Relaxed point defects in In2AlGa3As6 (P21)

Each is one defect in a periodic cell, named by the atoms that it adds and removes. Nearby atoms may have rearranged, and its site needn't be the most stable one. Unless it was free, the lattice is the bulk crystal's, which may come from another functional.

One As vacancy (Al4As23Ga12In8, charge +3), relaxed in r2SCAN+rVV10:
47
Lattice="7.0724 -6.7197 -0.0009 7.0724 6.7197 -0.0009 -0.0016 0 12.2431" pbc="T T T"
As 5.732 -3.999 0.001
In 8.305 -3.83 0.002
As 1.306 -0.732 0
Ga 4.729 -3.36 2.127
As 11.782 -0.915 2.135
Al 2.348 -0.02 2.112
Ga 4.74 3.352 2.086
As 9.539 -4.261 2.219
As 4.636 -0.914 2.238
As 9.506 2.5 2.171
Al 9.678 0.134 2.529
As 5.967 -4.27 3.986
As 1.109 -0.897 3.998
As 8.117 -0.937 3.966
As 5.973 2.493 3.979
Ga 8.225 -3.385 4.083
Ga 13.005 0.003 4.085
Ga 5.894 0.071 4.085
Ga 8.234 3.388 4.078
As 9.326 -4.093 6.115
In 4.756 -3.355 6.118
As 4.839 -0.735 6.114
As 11.89 -0.722 6.121
In 2.33 0.017 6.121
In 9.366 0.004 6.125
As 9.311 2.621 6.111
In 4.756 3.392 6.111
Ga 8.218 -3.39 8.145
Ga 5.879 0.081 8.147
Ga 8.222 3.372 8.145
As 1.107 -0.904 8.24
Ga 13.005 0.013 8.152
As 5.961 -4.269 8.255
As 8.103 -0.936 8.27
As 5.956 2.497 8.256
Ga 9.649 0.123 9.728
As 9.519 -4.256 10.017
As 4.618 -0.913 9.992
Al 4.721 -3.361 10.12
As 11.767 -0.901 10.097
Ga 2.33 -0.015 10.128
As 9.499 2.491 10.051
Al 4.717 3.363 10.149
In 5.357 0.098 12.232
In 12.927 0.078 12.239
As 5.773 2.647 12.235
In 8.306 3.335 12.233

One As vacancy (Al4As23Ga12In8, charge -3), loosely relaxed in r2SCAN+rVV10:
47
Lattice="7.0724 -6.7197 -0.0009 7.0724 6.7197 -0.0009 -0.0016 0 12.2431" pbc="T T T"
As 5.859 -4.169 0.006
Ga 4.742 3.314 1.991
As 9.49 -4.268 2.148
Ga 4.723 -3.366 2.064
As 11.732 -0.913 2.108
Al 2.357 -0.017 2.056
Al 9.449 -0.014 2.052
As 4.662 -0.889 2.181
As 9.49 2.461 2.191
As 5.877 -4.202 4.035
Ga 8.176 -3.311 4.042
As 1.107 -0.875 3.979
As 8.175 -0.842 3.974
Ga 12.954 0.028 4.039
Ga 5.883 0.053 4.115
As 5.872 2.527 4.056
Ga 8.188 3.352 4.119
As 9.294 -3.991 6.07
As 11.878 -0.701 6.09
In 2.328 0.102 6.127
In 4.615 -3.238 6.229
In 9.359 0.059 6.186
As 4.875 -0.596 6.263
As 9.108 2.696 6.301
In 4.829 3.336 6.524
Ga 8.24 -3.334 8.188
As 1.128 -0.864 8.249
Ga 12.992 0.062 8.153
As 5.948 -4.216 8.294
As 8.062 -0.842 8.302
Ga 5.793 0.406 8.487
Ga 7.78 3.352 8.457
Al 5.311 2.911 9.29
As 11.807 -1.14 9.931
As 2.69 2.486 9.94
Ga 9.54 -0.101 10.104
Ga 2.366 0.042 10.142
As 9.522 2.376 10.068
Al 4.69 -3.428 10.235
As 4.595 -1.006 10.164
As 5.749 2.627 12
In 8.436 -3.421 12.117
In 12.906 -0.11 12.116
As 1.312 -0.775 12.221
As 8.413 -0.775 12.213
In 5.869 0.009 12.231
In 8.295 3.273 12.215

One As vacancy (Al4As23Ga12In8, charge +1), relaxed in r2SCAN+rVV10:
47
Lattice="7.0724 -6.7197 -0.0009 7.0724 6.7197 -0.0009 -0.0016 0 12.2431" pbc="T T T"
As 5.785 -3.989 0.002
In 8.19 -2.759 0.033
As 1.299 -0.744 0.001
In 6.144 -0.262 0.008
In 12.979 0.127 0.003
In 8.245 3.361 -0.002
Al 2.369 0.085 2.015
Ga 4.713 3.28 2.029
As 9.433 -4.143 2.054
Ga 4.67 -3.365 2.079
As 11.764 -0.952 2.077
As 4.646 -0.891 2.134
As 9.467 2.408 2.128
Al 9.517 -0.036 2.255
As 1.132 -0.893 3.926
As 5.939 -4.286 3.956
As 8.128 -0.946 4.013
Ga 5.866 -0.002 4.05
Ga 12.986 -0.025 4.036
As 5.93 2.456 3.973
Ga 8.209 3.349 4.024
Ga 8.23 -3.407 4.052
As 9.296 -4.132 6.121
In 4.756 -3.388 6.115
As 4.828 -0.761 6.118
As 11.915 -0.742 6.123
In 2.302 -0.034 6.118
In 9.399 0.03 6.117
As 9.282 2.646 6.111
In 4.728 3.362 6.111
Ga 8.233 -3.408 8.192
As 8.119 -0.942 8.237
Ga 5.858 0.021 8.188
Ga 13.01 0 8.188
Ga 8.203 3.356 8.195
As 5.937 -4.268 8.286
As 1.149 -0.884 8.318
As 5.924 2.466 8.26
Ga 9.595 0.026 9.865
As 4.642 -0.871 10.107
As 11.786 -0.943 10.146
As 9.472 2.439 10.091
As 9.414 -4.114 10.207
Al 4.676 -3.345 10.169
Ga 2.363 0.112 10.24
Al 4.7 3.283 10.208
As 5.809 2.43 12.238

One As vacancy (Al4As23Ga12In8, charge -1), relaxed in r2SCAN+rVV10:
47
Lattice="7.0724 -6.7197 -0.0009 7.0724 6.7197 -0.0009 -0.0016 0 12.2431" pbc="T T T"
In 8.017 -2.907 0.009
As 1.347 -0.714 0.005
In 6.165 -0.429 0.007
Al 9.512 -0.034 1.544
As 9.417 -4.145 2.03
Al 2.364 0.087 2.045
Ga 4.723 3.261 1.984
Ga 4.61 -3.363 2.064
As 11.757 -0.973 2.069
As 9.433 2.403 2.105
As 4.616 -0.889 2.152
As 8.269 -0.844 3.765
As 5.934 -4.253 3.93
As 1.126 -0.879 3.944
Ga 8.22 -3.3 4.003
Ga 5.966 -0.036 4.004
Ga 12.96 -0.008 4.005
As 5.908 2.45 3.965
Ga 8.192 3.347 4.009
As 9.25 -4.05 6.114
In 4.741 -3.369 6.106
As 4.905 -0.733 6.112
As 11.908 -0.709 6.114
In 2.344 0.023 6.12
In 9.351 -0.004 6.145
As 9.263 2.641 6.099
In 4.715 3.384 6.111
Ga 8.218 -3.273 8.225
Ga 5.979 -0.031 8.216
Ga 12.994 0.018 8.198
Ga 8.198 3.352 8.206
As 5.937 -4.235 8.289
As 1.151 -0.865 8.306
As 5.911 2.452 8.254
As 8.282 -0.824 8.529
As 11.791 -0.956 10.114
As 4.629 -0.876 10.081
As 9.455 2.422 10.093
As 9.415 -4.115 10.204
Al 4.617 -3.345 10.157
Ga 2.372 0.116 10.218
Al 4.725 3.285 10.233
Ga 9.585 0.005 10.877
As 5.65 -4.133 12.229
In 12.996 -0.014 12.221
As 5.848 2.36 12.228
In 8.271 3.404 12.21

One As vacancy (Al4As23Ga12In8, charge +2, atomic moments summing to 0.4 μB), relaxed in r2SCAN+rVV10:
47
Lattice="7.0724 -6.7197 -0.0009 7.0724 6.7197 -0.0009 -0.0016 0 12.2431" pbc="T T T"
As 5.743 -3.992 0.005
In 8.254 -3.193 0.014
As 1.309 -0.74 -0.001
In 12.976 0.108 0.001
Al 2.357 0.042 2.05
As 9.481 -4.202 2.128
Ga 4.684 -3.371 2.109
As 11.782 -0.937 2.102
Ga 4.719 3.312 2.065
As 4.632 -0.911 2.208
As 9.476 2.445 2.15
Al 9.598 0.037 2.374
As 5.954 -4.28 3.968
As 1.128 -0.898 3.953
As 8.132 -0.947 3.994
As 5.952 2.474 3.977
Ga 8.232 -3.401 4.064
Ga 5.893 0.035 4.069
Ga 12.999 -0.012 4.057
Ga 8.222 3.364 4.053
As 9.305 -4.117 6.119
In 4.76 -3.371 6.116
As 4.837 -0.747 6.113
As 11.911 -0.736 6.119
In 2.313 -0.013 6.119
In 9.395 0.021 6.122
As 9.299 2.635 6.114
In 4.737 3.372 6.11
Ga 8.229 -3.404 8.174
As 8.123 -0.945 8.25
Ga 5.883 0.045 8.161
Ga 13.004 0.004 8.175
Ga 8.21 3.36 8.173
As 5.95 -4.271 8.272
As 1.129 -0.896 8.285
As 5.939 2.477 8.255
Ga 9.622 0.062 9.816
As 4.617 -0.901 10.026
As 9.466 -4.187 10.119
Al 4.688 -3.362 10.141
As 11.783 -0.924 10.13
As 9.478 2.454 10.073
Ga 2.344 0.055 10.194
Al 4.708 3.322 10.173
In 5.718 -0.07 12.238
As 5.787 2.553 12.239
In 8.277 3.355 12.236

One As vacancy (Al4As23Ga12In8, charge -2, atomic moments summing to 0.5 μB), loosely relaxed in r2SCAN+rVV10:
47
Lattice="7.0724 -6.7197 -0.0009 7.0724 6.7197 -0.0009 -0.0016 0 12.2431" pbc="T T T"
As 1.329 -0.696 0.014
In 6.287 -0.245 0.05
In 8.236 -2.875 0.168
Al 9.302 -0.204 1.358
Ga 4.615 -3.415 2.017
As 11.645 -0.932 2.043
As 9.428 2.298 2.044
Ga 4.714 3.312 2.016
As 4.625 -0.939 2.117
Al 2.379 0.006 2.087
As 9.48 -4.265 2.158
As 8.237 -0.872 3.761
As 5.933 -4.273 3.922
As 1.08 -0.943 3.944
Ga 8.224 -3.326 4.038
Ga 5.925 -0.078 3.996
Ga 12.913 -0.028 3.974
As 5.924 2.421 3.953
Ga 8.22 3.28 3.971
In 4.743 -3.372 6.093
As 4.869 -0.733 6.122
As 11.893 -0.717 6.107
In 2.308 0.013 6.103
In 9.325 -0.032 6.13
As 9.273 2.619 6.088
In 4.74 3.367 6.103
As 9.263 -4.056 6.152
Ga 5.96 -0.022 8.221
Ga 12.977 0.032 8.191
Ga 8.219 3.38 8.19
As 5.941 -4.217 8.282
Ga 8.23 -3.279 8.266
As 1.141 -0.852 8.305
As 5.93 2.469 8.266
As 8.263 -0.819 8.516
As 11.746 -0.901 10.09
As 4.687 -0.84 10.144
As 9.49 2.492 10.079
As 9.435 -4.134 10.227
Al 4.67 -3.302 10.181
Ga 2.404 0.101 10.223
Al 4.706 3.349 10.212
Ga 9.515 0.074 10.849
As 5.789 -4.073 12.22
In 12.965 0.017 12.219
As 5.795 2.488 12.228
In 8.26 3.425 12.208

One Ga vacancy (Al4As24Ga11In8, charge -3), loosely relaxed in r2SCAN+rVV10:
47
Lattice="7.0724 -6.7197 -0.0009 7.0724 6.7197 -0.0009 -0.0016 0 12.2431" pbc="T T T"
As 5.76 -4.084 0.007
In 8.308 -3.35 0.022
As 1.304 -0.744 0.03
As 8.368 -0.714 0.025
In 12.916 0.007 0.024
As 5.746 2.618 0.009
In 8.288 3.323 0.021
In 5.78 -0.047 0.15
Ga 4.673 -3.264 2.082
Al 2.485 -0.049 2.084
As 9.525 -4.277 2.156
As 11.714 -0.888 2.174
Al 9.401 -0.046 2.179
As 9.491 2.445 2.19
Ga 4.763 3.364 2.166
As 4.77 -0.841 2.426
As 7.928 -0.847 3.94
As 5.979 2.229 3.938
As 5.97 -4.246 3.956
Ga 8.265 -3.273 4.035
As 1.141 -0.873 3.978
Ga 8.125 3.383 4.046
Ga 13.008 0.032 4.055
As 4.989 -0.624 5.9
In 9.332 -0.043 5.985
In 4.812 3.341 5.997
As 9.322 -4.106 6.105
In 4.746 -3.224 6.088
As 11.897 -0.734 6.11
In 2.449 -0.039 6.136
As 9.312 2.617 6.087
Ga 5.818 -0.053 8.114
As 5.949 -4.241 8.242
Ga 8.248 -3.346 8.161
As 8.167 -0.877 8.245
Ga 12.968 0.01 8.172
As 5.931 2.447 8.248
Ga 8.224 3.324 8.158
As 1.104 -0.908 8.26
As 9.481 -4.274 10.08
As 4.66 -0.899 10.129
As 11.713 -0.905 10.089
As 9.494 2.453 10.078
Al 4.71 -3.363 10.163
Ga 2.359 -0.041 10.177
Ga 9.413 -0.02 10.165
Al 4.707 3.339 10.161

One Ga vacancy (Al4As24Ga11In8, charge -2, atomic moments summing to 0.6 μB), loosely relaxed in r2SCAN+rVV10:
47
Lattice="7.0724 -6.7197 -0.0009 7.0724 6.7197 -0.0009 -0.0016 0 12.2431" pbc="T T T"
As 5.746 -4.076 0.018
In 8.294 -3.347 0.027
As 1.304 -0.742 0.01
As 8.369 -0.716 0.023
In 12.914 0.015 0.027
As 5.739 2.62 0.02
In 8.276 3.33 0.026
In 5.794 -0.033 0.12
Ga 4.647 -3.262 2.097
Al 2.471 -0.038 2.066
As 9.508 -4.268 2.161
As 11.691 -0.894 2.177
Al 9.377 -0.035 2.178
As 9.473 2.442 2.19
Ga 4.746 3.36 2.185
As 4.752 -0.837 2.4
As 5.962 -4.255 3.947
As 5.966 2.187 3.942
Ga 8.244 -3.272 4.047
As 1.12 -0.89 3.951
As 7.907 -0.844 3.978
Ga 12.996 0.028 4.047
Ga 8.106 3.37 4.051
As 4.98 -0.665 5.929
In 9.36 -0.032 5.991
In 4.813 3.339 6.005
As 9.322 -4.099 6.103
In 4.756 -3.271 6.087
As 11.911 -0.745 6.112
In 2.417 -0.017 6.082
As 9.308 2.624 6.086
Ga 5.901 -0.025 8.117
Ga 8.253 -3.353 8.178
As 1.141 -0.913 8.246
Ga 13.002 0.008 8.159
Ga 8.236 3.324 8.168
As 5.956 -4.245 8.252
As 8.211 -0.886 8.251
As 5.942 2.455 8.253
As 9.482 -4.266 10.093
As 4.666 -0.897 10.093
As 11.739 -0.9 10.085
As 9.49 2.455 10.09
Al 4.702 -3.361 10.169
Ga 2.374 -0.022 10.163
Ga 9.443 -0.011 10.169
Al 4.702 3.348 10.172

One Al vacancy (Al3As24Ga12In8, charge -3), loosely relaxed in r2SCAN+rVV10:
47
Lattice="7.0724 -6.7197 -0.0009 7.0724 6.7197 -0.0009 -0.0016 0 12.2431" pbc="T T T"
As 5.786 -4.099 0.002
As 8.358 -0.725 0.021
In 13.066 -0.03 0.007
As 5.767 2.621 0.015
In 8.281 3.489 0.017
In 8.35 -3.374 0.105
In 5.787 -0.038 0.133
As 1.464 -0.631 0.237
Ga 4.723 -3.269 2.076
Al 9.474 0.034 2.07
Ga 4.595 3.379 2.07
As 11.748 -0.872 2.155
As 4.379 -0.836 2.189
As 2.44 2.234 2.169
As 9.503 2.473 2.157
As 1.25 -0.819 3.704
Ga 8.291 -3.357 3.945
Ga 5.873 -0.043 3.941
As 5.958 2.458 3.927
As 5.98 -4.264 3.954
As 8.19 -0.886 3.951
Ga 13.106 -0.046 4.05
Ga 8.209 3.472 4.03
In 2.249 -0.049 5.996
As 9.283 -4.105 6.095
In 4.771 -3.343 6.088
As 4.835 -0.708 6.102
As 11.914 -0.742 6.105
In 9.382 0.007 6.108
As 9.298 2.638 6.098
In 4.748 3.329 6.086
Ga 8.246 -3.387 8.19
Ga 5.885 -0.013 8.199
Ga 12.969 -0.035 8.194
Ga 8.247 3.358 8.189
As 5.944 -4.27 8.27
As 1.123 -0.892 8.255
As 8.18 -0.903 8.279
As 5.955 2.459 8.272
As 9.476 -4.278 10.103
As 4.637 -0.891 10.114
As 11.717 -0.907 10.119
As 9.49 2.474 10.109
Al 4.716 -3.354 10.186
Ga 9.429 0.006 10.195
Al 4.69 3.333 10.187
Ga 2.29 -0.061 10.262

One Al vacancy (Al3As24Ga12In8, charge -2, atomic moments summing to 0.6 μB), loosely relaxed in r2SCAN+rVV10:
47
Lattice="7.0724 -6.7197 -0.0009 7.0724 6.7197 -0.0009 -0.0016 0 12.2431" pbc="T T T"
As 5.78 -4.107 0.003
As 8.338 -0.721 -0.001
As 5.749 2.61 0.032
In 8.263 3.461 0.004
In 8.333 -3.368 0.117
In 5.772 -0.037 0.124
As 1.407 -0.661 0.188
Ga 4.74 -3.272 2.08
As 11.733 -0.876 2.128
Al 9.457 0.023 2.052
As 9.517 2.466 2.139
Ga 4.575 3.374 2.078
As 4.395 -0.855 2.206
As 2.425 2.226 2.172
As 1.204 -0.886 3.822
Ga 8.302 -3.344 3.942
Ga 5.892 -0.05 3.943
As 5.942 2.445 3.921
As 5.993 -4.26 3.954
As 8.204 -0.879 3.965
Ga 13.059 -0.014 4.004
Ga 8.218 3.391 4.023
In 2.315 -0.006 6.039
As 9.291 -4.083 6.095
In 4.776 -3.342 6.099
As 4.865 -0.706 6.114
As 11.947 -0.741 6.105
In 9.413 0.012 6.109
As 9.307 2.642 6.113
In 4.761 3.34 6.091
Ga 8.244 -3.378 8.197
Ga 5.904 0.01 8.203
Ga 12.991 -0.009 8.188
Ga 8.238 3.368 8.195
As 5.948 -4.257 8.279
As 1.132 -0.888 8.263
As 8.185 -0.9 8.27
As 5.95 2.472 8.282
As 9.47 -4.267 10.115
As 4.645 -0.892 10.111
As 11.708 -0.91 10.079
As 9.488 2.47 10.097
Al 4.707 -3.353 10.195
Ga 2.329 -0.027 10.245
Ga 9.426 0.01 10.174
Al 4.686 3.338 10.202
In 13.027 -0.031 12.215

One In vacancy (Al4As24Ga12In7, charge -3), relaxed in r2SCAN+rVV10:
47
Lattice="7.0724 -6.7197 -0.0009 7.0724 6.7197 -0.0009 -0.0016 0 12.2431" pbc="T T T"
As 8.379 -0.733 -0.001
Ga 4.7 -3.361 2.087
Al 2.359 0.002 2.095
Al 9.452 -0.028 2.096
As 9.505 -4.25 2.181
As 4.654 -0.887 2.181
As 11.739 -0.917 2.177
As 9.48 2.452 2.164
Ga 4.785 3.302 2.159
As 5.966 -4.267 3.971
As 1.11 -0.906 3.988
As 8.179 -0.904 3.989
Ga 8.112 3.319 4.05
Ga 5.935 0.131 4.058
Ga 8.273 -3.389 4.169
Ga 12.938 -0.028 4.168
As 5.803 2.566 4.225
As 9.605 -3.971 6.109
In 4.73 -3.322 6.106
As 11.931 -1.07 6.12
As 4.844 -0.703 6.121
In 9.53 -0.025 6.118
In 2.315 0.143 6.12
As 9.282 2.616 6.106
Ga 8.265 -3.396 8.047
As 5.808 2.559 7.997
Ga 12.931 -0.013 8.066
As 1.099 -0.907 8.244
As 8.171 -0.904 8.239
Ga 5.928 0.135 8.187
Ga 8.112 3.313 8.167
As 5.957 -4.263 8.252
As 9.495 -4.243 10.04
As 9.484 2.45 10.049
Al 4.764 3.305 10.05
Al 4.697 -3.365 10.14
As 4.648 -0.898 10.058
As 11.738 -0.922 10.054
Ga 2.351 0.005 10.135
Ga 9.444 -0.035 10.134
As 5.769 -4.086 12.231
In 8.323 -3.378 12.236
As 1.305 -0.734 12.24
In 5.833 0.006 12.238
In 12.9 -0.014 12.24
As 5.739 2.642 12.217
In 8.287 3.334 12.224

One interstitial As atom (Al4As25Ga12In8, charge +1), loosely relaxed in r2SCAN+rVV10:
49
Lattice="7.0724 -6.7197 -0.0009 7.0724 6.7197 -0.0009 -0.0016 0 12.2431" pbc="T T T"
In 8.314 -3.3 0.007
As 1.243 -0.774 0.041
Al 9.52 0.07 1.945
Ga 4.732 -3.332 2.032
Al 2.397 -0.003 2.036
Ga 4.731 3.382 2.027
As 9.551 -4.275 2.101
As 4.66 -0.89 2.12
As 11.747 -0.89 2.13
As 9.533 2.502 2.144
As 8.172 -0.872 3.672
As 5.984 -4.233 3.922
Ga 8.256 -3.327 3.905
As 5.988 2.492 3.915
As 1.169 -0.858 3.963
Ga 5.937 0.046 3.968
Ga 13.048 0.028 3.98
Ga 8.264 3.389 4.038
In 9.551 0.052 5.754
As 11.994 -0.751 6.031
As 9.299 -3.906 6.119
In 4.796 -3.295 6.065
As 4.862 -0.642 6.089
In 2.288 0.06 6.148
As 9.335 2.632 6.092
In 4.817 3.369 6.081
As 7.877 -1.748 6.643
Ga 12.932 -0.087 8.169
Ga 8.271 3.348 8.167
As 5.821 -4.374 8.255
As 1.093 -0.899 8.279
Ga 5.781 0.027 8.268
As 5.99 2.463 8.258
Ga 8.111 -3.682 8.462
As 7.778 -1.245 9.04
As 4.551 -0.927 10.129
As 11.725 -0.949 10.079
Ga 9.518 0.037 10.117
As 9.495 2.474 10.072
Al 4.701 -3.367 10.169
Ga 2.299 -0.096 10.247
As 2.496 2.342 10.204
Al 4.736 3.333 10.158
As 5.796 -4.078 12.216
As 8.419 -0.683 12.187
In 5.871 -0.011 12.222
In 12.902 0.021 12.22
As 5.783 2.608 12.222
In 8.295 3.334 12.238

One interstitial As atom (Al4As25Ga12In8, charge +3), loosely relaxed in r2SCAN+rVV10:
49
Lattice="7.0724 -6.7197 -0.0009 7.0724 6.7197 -0.0009 -0.0016 0 12.2431" pbc="T T T"
Ga 4.718 3.391 1.943
Ga 4.682 -3.365 2.006
Al 2.38 -0.009 2.022
Al 9.495 -0.003 2
As 9.511 -4.266 2.064
As 4.675 -0.907 2.079
As 11.76 -0.896 2.093
As 9.472 2.449 2.125
As 5.96 -4.239 3.884
As 8.379 -0.962 3.942
As 1.097 -0.88 3.944
Ga 6.15 -0.162 3.888
As 5.965 2.411 3.86
Ga 8.243 -3.399 3.971
Ga 12.963 0.028 3.984
Ga 8.362 3.402 4.055
As 3.772 1.19 4.434
As 9.363 -4.17 6.045
In 4.739 -3.364 6.007
As 4.802 -0.633 6.035
As 11.936 -0.658 6.079
In 9.412 0.027 6.127
As 9.295 2.65 6.139
In 4.885 3.481 6.171
In 2.048 -0.202 6.313
As 5.955 -4.217 8.189
As 8.169 -0.909 8.221
Ga 5.901 0.031 8.165
Ga 12.917 0.049 8.194
Ga 8.24 3.325 8.234
Ga 8.212 -3.348 8.282
As 5.976 2.454 8.277
As 8.059 5.764 8.477
As 4.638 -0.91 10.019
As 9.523 -4.276 10.07
Al 4.693 -3.353 10.117
As 11.678 -0.876 10.058
Ga 9.413 -0.014 10.144
As 9.515 2.427 10.072
Al 4.699 3.404 10.13
Ga 2.4 0.007 10.212
In 5.858 0.025 12.149
As 5.744 -4.095 12.176
In 8.238 -3.318 12.161
As 1.307 -0.749 12.237
As 8.364 -0.715 12.214
In 12.94 0.011 12.185
As 5.783 2.633 12.157
In 8.302 3.36 12.197

One interstitial As atom (Al4As25Ga12In8, charge -1), loosely relaxed in r2SCAN+rVV10:
49
Lattice="7.0724 -6.7197 -0.0009 7.0724 6.7197 -0.0009 -0.0016 0 12.2431" pbc="T T T"
As 5.8 -4.039 0.027
In 8.325 -3.267 0.027
As 5.801 2.602 0.012
In 8.329 3.318 0.002
In 5.941 -0.03 0.095
As 11.861 -0.86 1.987
Al 2.282 0.003 2.023
As 9.516 -4.28 2.137
Ga 4.702 -3.356 2.126
Al 9.53 -0.028 2.139
Ga 4.72 3.404 2.055
As 4.517 -0.895 2.162
As 9.494 2.427 2.193
As 7.443 -1.226 3.041
As 5.938 -4.35 3.987
Ga 8.222 -3.406 4.033
As 1.094 -0.894 3.961
As 5.921 2.525 4.004
Ga 8.222 3.374 4.043
Ga 12.917 -0.082 4.063
Ga 5.758 0.072 4.1
As 9.676 -1.238 4.266
As 9.288 -4.156 6.133
In 4.81 -3.363 6.124
In 2.319 -0.048 6.138
As 9.313 2.748 6.148
As 4.857 -0.731 6.197
In 4.699 3.446 6.15
As 12.025 -0.671 6.275
In 9.483 0.179 6.328
Ga 8.285 -3.363 8.195
Ga 5.967 0.035 8.235
Ga 8.25 3.397 8.244
As 5.999 -4.224 8.315
As 1.221 -0.884 8.349
As 8.216 -0.898 8.296
Ga 13.145 0.047 8.275
As 5.981 2.486 8.27
As 9.538 -4.218 10.114
As 4.756 -0.872 10.133
As 11.794 -0.889 10.065
Ga 9.52 0.01 10.13
As 9.555 2.467 10.076
Al 4.744 -3.319 10.197
Ga 2.51 0.05 10.183
Al 4.759 3.372 10.186
In 13.07 0.056 12.148
As 1.379 -0.768 12.157
As 8.514 -0.651 12.206

One interstitial As atom (Al4As25Ga12In8, charge -3), loosely relaxed in r2SCAN+rVV10:
49
Lattice="7.0724 -6.7197 -0.0009 7.0724 6.7197 -0.0009 -0.0016 0 12.2431" pbc="T T T"
As 5.771 -4.147 0.034
As 8.406 -0.833 0.013
In 5.953 0.185 -0.002
In 8.361 -3.492 0.126
As 3.746 1.675 0.191
Ga 4.754 3.205 1.817
Al 2.496 0.272 1.952
As 11.724 -1.009 2.135
As 4.692 -0.947 2.142
Al 9.456 -0.079 2.075
Ga 4.749 -3.397 2.166
As 9.566 2.386 2.181
As 9.281 -4.081 2.531
As 1.167 -0.899 3.831
As 5.868 2.46 3.909
As 8.135 -0.838 4.03
Ga 13.008 -0.095 4.036
Ga 5.857 0.009 4.049
Ga 8.162 3.347 3.955
As 5.818 -4.337 4.123
Ga 7.977 -3.277 4.276
As 9.252 -4.127 6.14
As 11.903 -0.777 6.124
As 4.783 -0.728 6.129
In 2.219 -0.049 6.091
In 9.387 0.043 6.144
As 9.134 2.65 6.111
In 4.707 3.308 6.126
In 4.572 -3.355 6.191
Ga 8.142 -3.337 8.095
As 5.925 -4.304 8.227
Ga 12.967 -0.067 8.223
Ga 5.873 -0.004 8.195
Ga 8.122 3.327 8.241
As 1.114 -0.923 8.315
As 8.152 -0.887 8.261
As 5.837 2.443 8.368
As 9.652 2.364 9.91
As 9.361 -4.13 9.956
As 11.718 -1.041 10.112
As 4.677 -0.925 10.103
Al 4.789 -3.381 10.157
Ga 9.469 -0.088 10.198
Ga 2.414 0.138 10.173
Al 4.692 3.16 10.493
In 8.872 3.508 12.133
As 1.362 -0.641 12.228
In 12.929 -0.078 12.234
As 6.485 2.827 12.173

One interstitial As atom (Al4As25Ga12In8, charge +2, atomic moments summing to 0.6 μB), loosely relaxed in r2SCAN+rVV10:
49
Lattice="7.0724 -6.7197 -0.0009 7.0724 6.7197 -0.0009 -0.0016 0 12.2431" pbc="T T T"
As 1.343 -0.73 0.047
Ga 4.74 -3.361 1.985
Al 9.499 0.01 1.981
Ga 4.744 3.366 1.998
As 9.521 -4.244 2.058
As 4.694 -0.909 2.096
As 11.747 -0.909 2.081
Al 2.41 0.018 2.123
As 9.545 2.456 2.079
As 5.979 -4.247 3.885
As 1.033 -0.931 3.93
As 8.366 -0.941 3.925
Ga 6.148 -0.08 3.898
As 6.027 2.45 3.892
Ga 8.258 -3.386 3.962
Ga 12.93 0.017 3.978
Ga 8.312 3.352 3.958
As 3.693 1.061 4.58
In 4.722 -3.383 6
As 4.828 -0.657 6.048
As 9.341 -4.12 6.065
As 11.92 -0.661 6.087
In 9.4 0.037 6.12
As 9.277 2.658 6.079
In 4.875 3.458 6.109
In 1.954 -0.235 6.282
As 5.936 -4.216 8.198
As 8.165 -0.918 8.215
Ga 5.901 0.044 8.175
Ga 12.906 0.052 8.194
Ga 8.238 3.324 8.188
Ga 8.204 -3.376 8.258
As 5.967 2.471 8.255
As 8.055 5.768 8.498
As 4.64 -0.906 10.031
As 9.508 2.439 10.043
As 9.529 -4.267 10.058
Al 4.694 -3.353 10.124
As 11.679 -0.876 10.069
Ga 9.407 -0.007 10.137
Al 4.712 3.399 10.132
Ga 2.402 0.016 10.239
As 5.785 -4.094 12.161
In 8.28 -3.316 12.163
As 8.356 -0.708 12.203
In 5.849 0.034 12.165
In 12.964 0.008 12.194
As 5.79 2.646 12.175
In 8.316 3.372 12.188

One interstitial As atom (Al4As25Ga12In8, charge -2, atomic moments summing to 0.6 μB), loosely relaxed in r2SCAN+rVV10:
49
Lattice="7.0724 -6.7197 -0.0009 7.0724 6.7197 -0.0009 -0.0016 0 12.2431" pbc="T T T"
As 5.774 -4.151 0.032
As 8.429 -0.798 0.008
In 12.954 -0.082 -0.002
In 8.332 -3.44 0.084
As 3.777 1.743 0.174
Ga 4.717 3.246 1.891
Al 2.508 0.221 1.974
As 11.73 -0.988 2.141
As 4.71 -0.939 2.145
Al 9.462 -0.069 2.091
Ga 4.759 -3.396 2.153
As 9.571 2.397 2.208
As 9.283 -4.111 2.489
As 1.169 -0.894 3.847
As 5.88 2.461 3.924
As 8.145 -0.863 4.024
Ga 13.01 -0.088 4.046
Ga 8.166 3.364 3.98
As 5.805 -4.335 4.121
Ga 5.878 0.009 4.058
Ga 7.968 -3.3 4.249
As 9.253 -4.124 6.126
As 11.906 -0.774 6.127
As 4.795 -0.728 6.131
In 2.236 -0.04 6.094
In 9.39 0.035 6.137
As 9.137 2.642 6.121
In 4.708 3.318 6.128
In 4.568 -3.35 6.193
Ga 8.129 -3.344 8.089
As 5.914 -4.303 8.224
Ga 12.973 -0.06 8.214
Ga 5.887 0.003 8.192
Ga 8.126 3.333 8.237
As 1.114 -0.924 8.303
As 8.16 -0.893 8.257
As 5.848 2.446 8.356
As 9.363 -4.167 9.946
As 9.626 2.383 9.944
As 11.728 -1.014 10.112
As 4.682 -0.927 10.096
Al 4.784 -3.385 10.157
Ga 9.475 -0.075 10.175
Ga 2.414 0.097 10.164
Al 4.675 3.204 10.425
As 1.381 -0.688 12.229
In 5.961 0.112 12.234
As 6.38 2.822 12.196
In 8.82 3.444 12.176
